Relaxed surfaces of ZrCo5Si3 (P63/m)

Miller indices refer to the conventional cell with roughly a = 14.5 Å, c = 3.6 Å. A slab's termination, or an adsorbate's site, needn't be the most stable one. Unless it was free, the lattice is the bulk crystal's, which may come from another functional.

A (10-10) slab with NH3 added as an adsorbate (Co60H3NSi36Zr12, net moment 25.2 μB), relaxed in r2SCAN with the first 54 atoms held:
112
Lattice="7.2171 0 0 0 14.4082 0 0 0 26.7995" pbc="T T F"
Si 0.902 5.999 6.494
Si 4.511 5.999 6.494
Co 0.902 13.071 6.455
Co 4.511 13.071 6.455
Co 0.902 3.69 6.661
Co 4.511 3.69 6.661
Co 2.706 7.302 6.835
Co 6.315 7.302 6.835
Si 2.706 11.561 7.193
Si 6.315 11.561 7.193
Co 0.902 1.094 7.26
Co 4.511 1.094 7.26
Zr 0.902 9.391 7.319
Zr 4.511 9.391 7.319
Si 2.706 2.545 7.46
Si 6.315 2.545 7.46
Co 2.706 4.94 7.629
Co 6.315 4.94 7.629
Co 2.706 13.793 7.753
Co 6.315 13.793 7.753
Co 0.902 12.076 8.631
Co 4.511 12.076 8.631
Co 0.902 6.627 8.685
Co 4.511 6.627 8.685
Si 2.706 8.092 8.916
Si 6.315 8.092 8.916
Co 2.706 10.36 9.193
Co 6.315 10.36 9.193
Si 0.902 14.281 9.165
Si 4.511 14.281 9.165
Co 2.706 1.242 9.303
Co 6.315 1.242 9.303
Zr 0.902 3.505 9.522
Zr 4.511 3.505 9.522
Si 2.706 5.662 9.818
Si 6.315 5.662 9.818
Co 0.902 8.682 10.245
Co 4.511 8.682 10.245
Si 0.902 10.89 10.53
Si 4.511 10.89 10.53
Zr 2.706 13.003 10.864
Zr 6.315 13.003 10.864
Co 0.902 0.85 11.143
Co 4.511 0.85 11.143
Co 0.902 6.29 11.216
Co 4.511 6.29 11.216
Si 2.706 2.247 11.289
Si 6.315 2.247 11.289
Si 2.706 7.773 11.439
Si 6.315 7.773 11.439
Co 2.706 10.025 11.643
Co 6.315 10.025 11.643
Co 2.706 4.419 11.689
Co 6.315 4.419 11.689
Co 0.901 2.785 12.609
Co 4.512 2.785 12.609
Co 0.904 11.588 12.657
Co 4.51 11.587 12.658
Si 0.901 13.841 12.866
Si 4.512 13.84 12.867
Si 0.897 4.955 13.008
Si 4.515 4.955 13.009
Co 2.707 0.916 13.087
Co 6.315 0.913 13.081
Co 2.707 6.355 13.158
Co 6.315 6.353 13.155
Zr 0.903 8.612 13.433
Zr 4.51 8.611 13.432
Si 2.707 10.727 13.763
Si 6.316 10.727 13.777
Co 2.706 12.937 14.059
Co 6.316 12.929 14.054
Si 0.911 1.537 14.474
Si 4.502 1.539 14.475
Zr 2.706 3.709 14.746
Zr 6.315 3.682 14.807
Co 0.905 5.963 14.993
Co 4.508 5.962 14.994
Si 2.707 7.337 15.142
Si 6.315 7.33 15.125
Co 0.916 11.25 15.111
Co 4.5 11.254 15.108
Si 0.905 13.501 15.404
Si 4.508 13.503 15.404
Co 2.706 0.555 15.63
Co 6.315 0.585 15.587
Co 2.704 9.545 15.667
Co 6.319 9.527 15.66
Co 4.513 7.812 16.543
Co 0.901 7.801 16.555
Co 0.988 2.273 16.657
Co 4.425 2.275 16.657
Si 0.9 4.653 16.826
Si 4.512 4.65 16.826
Co 2.708 6.085 17.039
Co 6.313 6.147 17.043
Zr 6.315 12.163 16.956
Si 0.92 10.037 17.095
Si 4.493 10.039 17.085
Zr 2.708 12.279 17.149
Co 0.741 14.334 17.468
Co 4.669 14.334 17.472
Co 2.704 3.464 17.632
Si 6.315 1.464 17.68
Co 6.314 3.675 17.695
Co 2.708 8.517 17.841
Co 6.313 8.583 17.843
Si 2.705 1.016 17.858
N 2.702 12.108 19.535
H 2.674 11.157 19.886
H 1.896 12.608 19.896
H 3.535 12.561 19.899
